Relaxed structures from a DFT study of Sb on Si's site at the stacking fault (4,1) on (0001) in SiC (P63mc); 4H polytype

They can include metastable forms, forms that only their symmetry keeps from distorting, and reference structures, such as a clean host or a free molecule. Many lattices were held, and may come from another functional. Learned potentials proposed many of the starting structures, and made any amorphous part.

A periodic cell with the fault and a point defect at one site (108 C, 1 Sb and 107 Si atoms, charge +1), relaxed in r2SCAN:
216
Lattice="9.2277 -5.3276 0 0 10.6552 0 0 0 22.6585" pbc="T T T"
C 3.077 -0.163 1.837
C 1.397 2.745 1.837
C 4.755 2.745 1.837
C 7.667 -2.656 1.889
C 0.006 0.003 1.889
C 6.146 0.003 1.889
C 9.209 0.016 1.888
C 7.714 2.671 1.889
C 3.076 5.321 1.889
C 6.171 5.343 1.889
C 1.534 7.967 1.889
C 4.619 7.967 1.889
Si 6.152 -3.552 2.521
Si 9.171 -3.554 2.522
Si 4.645 -0.937 2.522
Si 7.686 -0.886 2.52
Sb 3.077 1.776 2.523
Si 6.209 1.774 2.522
Si 7.694 4.442 2.52
Si 1.511 4.49 2.522
Si 4.641 4.49 2.522
Si 0.001 7.103 2.521
Si 3.076 7.099 2.52
Si 1.508 9.719 2.522
C 6.152 -3.552 4.407
C 1.539 -0.888 4.408
C 4.614 -0.888 4.408
C 7.69 -0.888 4.407
C 0 1.776 4.408
C 6.152 1.776 4.408
C 1.538 4.439 4.408
C 4.614 4.44 4.408
C 7.69 4.44 4.407
C 0.001 7.103 4.407
C 3.076 7.103 4.407
C 3.076 1.776 4.584
Si 6.156 -1.779 5.048
Si 9.225 -1.774 5.049
Si 7.695 0.886 5.048
Si 9.224 3.548 5.048
Si 6.155 3.553 5.049
Si 1.537 6.22 5.048
Si 4.615 6.221 5.048
Si 7.685 6.214 5.048
Si 3.076 8.876 5.049
Si 1.506 0.869 5.093
Si 4.647 0.869 5.092
Si 3.076 3.589 5.092
C 7.689 -4.44 6.936
C 3.076 -1.775 6.937
C 6.153 -1.777 6.936
C 7.691 0.887 6.936
C 0.001 3.551 6.937
C 6.151 3.551 6.937
C 1.538 6.216 6.936
C 4.615 6.216 6.936
C 0 8.878 6.936
C 1.528 0.882 6.962
C 4.624 0.882 6.962
C 3.076 3.563 6.962
Si 6.152 -3.552 7.566
Si 9.221 -3.55 7.576
Si 4.616 -0.895 7.576
Si 7.69 -0.888 7.566
Si 3.076 1.775 7.577
Si 6.16 1.777 7.576
Si 1.533 4.445 7.576
Si 4.619 4.445 7.576
Si 7.69 4.439 7.566
Si 0 7.103 7.566
Si 3.076 7.103 7.566
Si 1.536 9.76 7.576
C 6.152 -3.552 9.448
C 7.689 -0.888 9.448
C 7.69 4.44 9.448
C 0 7.103 9.448
C 3.076 7.103 9.448
C 9.226 -3.551 9.454
C 4.614 -0.891 9.454
C 3.076 1.776 9.454
C 6.155 1.777 9.454
C 1.536 4.441 9.454
C 4.617 4.441 9.454
C 1.538 9.764 9.454
Si 7.688 -2.663 10.079
Si 0 -0.001 10.079
Si 3.076 -0.002 10.081
Si 6.153 -0.001 10.079
Si 9.226 0.001 10.079
Si 1.537 2.664 10.081
Si 4.616 2.664 10.08
Si 7.692 2.665 10.079
Si 3.076 5.328 10.079
Si 6.154 5.328 10.079
Si 1.538 7.989 10.079
Si 4.614 7.989 10.079
C 7.689 -2.663 11.962
C 0 0 11.962
C 3.076 -0.001 11.963
C 6.152 0 11.962
C 1.538 2.664 11.963
C 4.614 2.663 11.963
C 7.691 2.664 11.962
C -0.001 5.328 11.962
C 3.076 5.327 11.962
C 6.153 5.328 11.962
C 1.538 7.99 11.962
C 4.614 7.99 11.962
Si 7.69 -4.44 12.587
Si 3.076 -1.777 12.587
Si 6.151 -1.776 12.587
Si 1.538 0.888 12.587
Si 4.614 0.887 12.587
Si 7.69 0.888 12.587
Si 0 3.552 12.587
Si 3.076 3.551 12.587
Si 6.153 3.552 12.587
Si 1.538 6.215 12.587
Si 4.614 6.215 12.587
Si 0.001 8.879 12.587
C 7.691 -4.44 14.472
C 3.076 -1.776 14.472
C 6.151 -1.776 14.472
C 1.538 0.888 14.472
C 4.614 0.888 14.473
C 7.69 0.888 14.472
C 0 3.551 14.472
C 3.076 3.551 14.472
C 6.152 3.551 14.472
C 1.538 6.215 14.472
C 4.614 6.215 14.472
C 0.001 8.879 14.472
Si 6.152 -3.552 15.098
Si 1.538 -0.888 15.1
Si 4.614 -0.888 15.1
Si 7.69 -0.888 15.098
Si 0.001 1.776 15.1
Si 3.076 1.776 15.1
Si 6.152 1.775 15.1
Si 1.538 4.439 15.1
Si 4.614 4.439 15.099
Si 7.69 4.439 15.098
Si 0 7.103 15.098
Si 3.076 7.103 15.098
C 6.152 -3.552 16.99
C 1.538 -0.888 16.993
C 4.614 -0.888 16.993
C 7.691 -0.889 16.99
C 0.001 1.775 16.993
C 3.076 1.776 16.993
C 6.152 1.775 16.993
C 1.539 4.44 16.993
C 4.614 4.44 16.993
C 7.69 4.439 16.99
C 0 7.103 16.99
C 3.076 7.104 16.99
Si 3.076 -1.777 17.615
Si 6.154 -1.777 17.613
Si 1.539 0.888 17.616
Si 4.614 0.888 17.616
Si 7.691 0.887 17.613
Si 0 3.552 17.615
Si 3.076 3.551 17.616
Si 6.153 3.552 17.615
Si 9.227 3.551 17.613
Si 1.539 6.217 17.613
Si 4.614 6.217 17.613
Si 7.689 6.214 17.613
C 3.077 -1.776 19.51
C 6.155 -1.777 19.507
C 1.539 0.888 19.515
C 4.615 0.888 19.515
C 7.693 0.885 19.507
C 0 3.552 19.51
C 3.076 3.552 19.515
C 6.152 3.552 19.51
C 9.225 3.55 19.507
C 1.539 6.219 19.508
C 4.614 6.219 19.507
C 7.687 6.213 19.507
Si 6.152 -3.552 20.126
Si 9.222 -3.554 20.121
Si 4.619 -0.893 20.121
Si 7.691 -0.889 20.128
Si 3.077 1.776 20.132
Si 6.159 1.774 20.121
Si 1.537 4.446 20.121
Si 4.616 4.446 20.121
Si 7.69 4.439 20.128
Si 0 7.103 20.126
Si 3.076 7.104 20.129
Si 1.534 9.762 20.121
C 6.152 -3.552 22.018
C 9.216 -3.555 22.01
C 4.623 -0.897 22.011
C 7.689 -0.888 22.023
C 6.164 1.773 22.011
C 7.691 4.44 22.022
C 1.535 4.451 22.011
C 4.618 4.451 22.011
C 0 7.103 22.018
C 3.076 7.102 22.023
C 1.53 9.758 22.011
C 3.076 1.775 22.05
Si 7.682 -2.662 22.647
Si 0 -0.001 22.645
Si 3.077 -0.036 22.606
Si 6.153 -0.001 22.645
Si 9.222 0.006 22.647
Si 1.508 2.681 22.605
Si 4.645 2.682 22.605
Si 7.698 2.666 22.647
Si 3.076 5.328 22.645
Si 6.158 5.334 22.647
Si 1.536 7.983 22.647
Si 4.617 7.983 22.647

A periodic cell with the fault and a point defect at one site (108 C, 1 Sb and 107 Si atoms, charge +1), relaxed in r2SCAN:
216
Lattice="9.2277 -5.3276 0 0 10.6552 0 0 0 22.6585" pbc="T T T"
Si 4.62 -2.668 0.003
Si 7.664 -2.615 0.002
Sb -0.001 -0.001 0.003
Si 3.132 -0.003 0.003
Si 6.151 -0.001 0.001
Si 7.658 2.616 0.002
Si 1.563 2.713 0.003
Si 4.607 2.659 0.003
Si 0 5.334 0.003
Si 3.075 5.327 0.001
Si 6.095 5.324 0.003
Si 1.568 7.943 0.003
C 7.691 -2.664 1.894
C 3.075 -0.003 1.895
C 6.151 -0.001 1.895
C 9.227 0.001 1.895
C 1.535 2.664 1.895
C 4.611 2.662 1.895
C 7.687 2.664 1.894
C 3.075 5.327 1.895
C 6.151 5.325 1.895
C 1.539 7.992 1.895
C 4.615 7.989 1.895
C 9.227 5.327 2.071
Si 4.618 -0.892 2.529
Si 7.689 -0.883 2.529
Si 3.076 1.775 2.528
Si 6.145 1.772 2.529
Si 1.537 4.445 2.529
Si 4.608 4.435 2.529
Si -0.001 7.102 2.528
Si 3.081 7.1 2.529
Si 6.15 7.103 2.528
Si -0.001 1.813 2.575
Si 7.655 4.42 2.575
Si 1.571 9.747 2.574
C 6.153 -3.553 4.41
C 4.614 -0.89 4.411
C 7.69 -0.887 4.411
C -0.001 1.787 4.437
C 3.074 1.774 4.409
C 6.149 1.775 4.411
C 1.537 4.441 4.411
C 4.612 4.437 4.41
C 7.679 4.433 4.437
C -0.001 7.104 4.41
C 3.077 7.102 4.411
C 1.547 9.761 4.437
Si 6.153 -1.776 5.047
Si 4.613 0.885 5.047
Si 7.688 0.889 5.047
Si 3.074 3.552 5.047
Si 1.539 6.216 5.047
Si 4.614 6.213 5.047
Si 1.541 0.89 5.058
Si 6.142 3.545 5.059
Si -0.001 3.562 5.06
Si 7.685 6.217 5.058
Si -0.001 8.874 5.058
Si 3.085 8.873 5.06
C 7.689 -4.44 6.941
C 3.079 -1.778 6.942
C 6.153 -1.776 6.935
C 1.539 0.888 6.941
C 4.613 0.887 6.935
C 7.689 0.889 6.935
C 6.148 3.549 6.942
C 0 3.556 6.942
C 3.075 3.551 6.934
C 1.538 6.216 6.935
C 4.614 6.214 6.935
C 0 8.878 6.941
Si 6.15 -3.551 7.564
Si 1.539 -0.889 7.566
Si 4.616 -0.888 7.564
Si 7.689 -0.886 7.564
Si 0 1.777 7.565
Si 3.077 1.776 7.564
Si 6.15 1.774 7.564
Si 1.539 4.441 7.564
Si 4.612 4.439 7.564
Si 7.688 4.438 7.566
Si 0 7.102 7.564
Si 3.077 7.101 7.565
C 6.152 -3.551 9.446
C 1.538 -0.888 9.447
C 4.615 -0.887 9.447
C 7.69 -0.887 9.447
C 0 1.776 9.447
C 3.077 1.776 9.447
C 6.152 1.775 9.447
C 1.539 4.44 9.447
C 4.614 4.44 9.447
C 7.69 4.44 9.447
C 0 7.103 9.446
C 3.076 7.103 9.447
Si 4.614 -2.664 10.072
Si 7.69 -2.663 10.072
Si 0 0 10.073
Si 3.076 0 10.072
Si 6.152 0 10.073
Si 1.539 2.664 10.072
Si 4.614 2.664 10.072
Si 7.69 2.663 10.072
Si 0 5.328 10.072
Si 3.076 5.328 10.073
Si 6.152 5.328 10.072
Si 1.538 7.991 10.072
C 4.615 -2.663 11.958
C 7.691 -2.664 11.958
C 0.001 0 11.959
C 3.076 0 11.958
C 6.152 0 11.958
C 1.538 2.664 11.958
C 4.615 2.664 11.958
C 7.691 2.665 11.958
C 0.001 5.328 11.957
C 3.077 5.328 11.958
C 6.153 5.328 11.958
C 1.539 7.992 11.958
Si 7.691 -4.439 12.58
Si 3.077 -1.776 12.58
Si 6.153 -1.776 12.579
Si 1.539 0.888 12.581
Si 4.614 0.888 12.579
Si 7.691 0.889 12.579
Si 0.001 3.552 12.58
Si 3.076 3.552 12.579
Si 6.152 3.552 12.58
Si 1.539 6.216 12.579
Si 4.615 6.216 12.579
Si 0.001 8.88 12.581
C 7.691 -4.439 14.469
C 3.077 -1.776 14.469
C 6.153 -1.776 14.467
C 1.538 0.888 14.47
C 4.614 0.888 14.467
C 7.691 0.889 14.467
C 0.001 3.553 14.469
C 3.076 3.551 14.467
C 6.152 3.552 14.469
C 1.538 6.216 14.467
C 4.615 6.216 14.467
C 0.001 8.88 14.47
Si 6.152 -3.551 15.093
Si 1.539 -0.888 15.093
Si 4.616 -0.887 15.091
Si 7.689 -0.886 15.091
Si 0.001 1.777 15.093
Si 3.077 1.776 15.093
Si 6.152 1.775 15.091
Si 1.54 4.441 15.091
Si 4.613 4.44 15.091
Si 7.69 4.44 15.093
Si 0.001 7.104 15.093
Si 3.077 7.102 15.091
C 6.152 -3.552 16.989
C 1.54 -0.889 16.99
C 4.618 -0.888 16.985
C 7.688 -0.885 16.985
C 0 1.778 16.99
C 3.076 1.776 16.989
C 6.15 1.773 16.985
C 1.54 4.443 16.985
C 4.61 4.44 16.985
C 7.688 4.438 16.99
C 0 7.103 16.989
C 3.078 7.1 16.985
Si 7.689 -4.439 17.607
Si 3.085 -1.781 17.6
Si 6.154 -1.776 17.611
Si 1.54 0.889 17.607
Si 4.613 0.886 17.611
Si 7.689 0.89 17.611
Si 6.143 3.546 17.6
Si 0 3.562 17.6
Si 3.074 3.552 17.611
Si 1.54 6.218 17.611
Si 4.615 6.213 17.611
Si 0 8.878 17.606
C 7.69 -4.44 19.511
C 3.095 -1.787 19.491
C 6.157 -1.777 19.51
C 1.537 0.887 19.511
C 4.61 0.883 19.51
C 7.688 0.893 19.51
C 6.133 3.54 19.491
C 0 3.573 19.491
C 3.07 3.55 19.51
C 1.539 6.221 19.51
C 4.617 6.211 19.51
C 0 8.88 19.511
Si 6.151 -3.552 20.131
Si 1.565 -0.904 20.079
Si 4.622 -0.892 20.127
Si 7.688 -0.879 20.127
Si 0 1.807 20.08
Si 3.077 1.776 20.131
Si 6.145 1.77 20.127
Si 1.539 4.448 20.127
Si 4.605 4.436 20.127
Si 7.662 4.424 20.08
Si 0 7.102 20.131
Si 3.083 7.097 20.127
C 1.68 -0.971 21.964
C 4.637 -0.899 22.021
C 7.686 -0.863 22.021
C 3.069 1.771 22.027
C 6.13 1.759 22.021
C 0 1.939 21.964
C 4.589 4.428 22.021
C 7.547 4.357 21.964
C 1.541 4.465 22.021
C -0.001 7.111 22.027
C 3.097 7.087 22.021
C 6.158 7.099 22.027
